Relaxed structures: AlAs0.625P0.375/ZnSe on Ge(110)

Each layer is strained to the substrate's lattice, and an alloy is one quasirandom cell.

A superlattice of the two layers (Al32As20P12Se32Zn32), relaxed in r2SCAN:
128
Lattice="7.9903 0 0 0 11.3 0 0 0 31.6745" pbc="T T T"
As 2.008 4.305 0.993
As 5.985 4.304 1.016
Al 0 5.677 1.019
As 2.005 9.929 1.012
P 5.986 9.935 1.02
Al 4.039 11.281 1.01
Al 7.947 11.271 1.032
Al 3.997 5.713 1.089
As 4.011 1.463 2.95
As 7.975 1.462 2.967
Al 2.001 2.871 2.961
Al 5.99 2.917 3.021
P 4.012 7.16 2.983
As 7.977 7.164 2.951
Al 2.042 8.526 3.012
Al 5.951 8.572 2.969
As 2.014 4.333 4.922
P 5.976 4.333 4.931
Al 7.943 5.684 4.905
Al 4.043 5.756 4.925
P 2.013 9.931 4.928
P 5.979 9.933 4.927
Al 0 11.261 4.913
Al 3.997 11.282 4.904
Al 5.987 2.914 6.839
Al 2.043 8.52 6.839
As 4.01 1.459 6.853
As 7.976 1.457 6.857
Al 2.004 2.869 6.879
P 4.011 7.156 6.865
As 7.978 7.158 6.854
Al 5.95 8.562 6.878
Al 4.044 0.027 8.832
Al 7.941 0.009 8.832
As 2.016 4.329 8.844
As 5.977 4.329 8.846
Al 0 5.728 8.833
Al 3.999 5.798 8.832
As 2.01 9.936 8.844
P 5.98 9.933 8.835
As 4.012 1.455 10.811
As 7.975 1.454 10.807
Al 2.004 2.864 10.807
P 4.011 7.158 10.796
As 7.977 7.159 10.808
Al 5.95 8.566 10.794
Al 5.987 2.913 10.854
Al 2.043 8.521 10.85
Al 4.039 5.759 12.734
As 2.013 4.338 12.764
P 5.975 4.335 12.768
Al 7.944 5.687 12.757
P 2.011 9.938 12.769
P 5.98 9.938 12.752
Al -0.001 11.271 12.76
Al 3.997 11.29 12.768
Al 5.987 2.863 14.635
Al 2.038 8.472 14.633
Al 5.953 8.484 14.631
As 4.004 1.452 14.717
As 7.981 1.454 14.7
Al 2.001 2.829 14.681
P 4.002 7.137 14.666
As 7.984 7.13 14.714
Zn 3.995 5.728 16.53
Zn 3.997 0.015 16.638
Zn 7.985 0.008 16.617
Zn 7.989 5.674 16.623
Se 2.01 4.213 16.693
Se 5.979 4.213 16.673
Se 2.004 9.831 16.675
Se 5.983 9.83 16.68
Se -0.001 1.342 18.685
Se 3.994 1.34 18.703
Zn 2.001 2.755 18.685
Zn 5.987 2.753 18.67
Se 3.993 6.98 18.661
Se 7.989 6.987 18.701
Zn 1.999 8.393 18.678
Zn 5.988 8.389 18.68
Se 1.996 4.17 20.682
Se 5.991 4.168 20.671
Zn 3.994 5.584 20.673
Zn 7.988 5.584 20.696
Se 1.995 9.819 20.671
Se 5.992 9.817 20.674
Zn 3.994 11.232 20.696
Zn 7.988 11.237 20.685
Se 3.994 1.343 22.694
Se 7.988 1.343 22.69
Zn 1.997 2.759 22.683
Zn 5.991 2.76 22.677
Se 3.994 6.993 22.681
Se 7.988 6.996 22.693
Zn 1.997 8.41 22.676
Zn 5.991 8.412 22.682
Se 1.998 4.171 24.684
Se 5.991 4.169 24.682
Zn 3.995 5.588 24.692
Zn 7.989 5.584 24.692
Se 1.997 9.817 24.682
Se 5.992 9.815 24.693
Zn 3.995 11.232 24.693
Zn 7.989 11.233 24.693
Se 0.001 1.345 26.696
Se 3.995 1.343 26.693
Zn 1.999 2.763 26.687
Zn 5.992 2.759 26.685
Se 0 6.991 26.695
Se 3.995 6.988 26.705
Zn 1.998 8.406 26.684
Zn 5.992 8.405 26.7
Se 1.999 4.161 28.691
Se 5.993 4.157 28.69
Zn 4.001 5.573 28.71
Zn 7.987 5.57 28.687
Se 1.997 9.809 28.683
Se 5.995 9.805 28.705
Zn 3.998 11.211 28.676
Zn 7.988 11.22 28.686
Se 4.005 1.356 30.67
Se 7.983 1.357 30.691
Se 4.009 7.037 30.706
Se 7.978 7.036 30.67
Zn 2.005 2.835 30.767
Zn 5.988 2.847 30.775
Zn 1.997 8.491 30.765
Zn 5.994 8.539 30.827
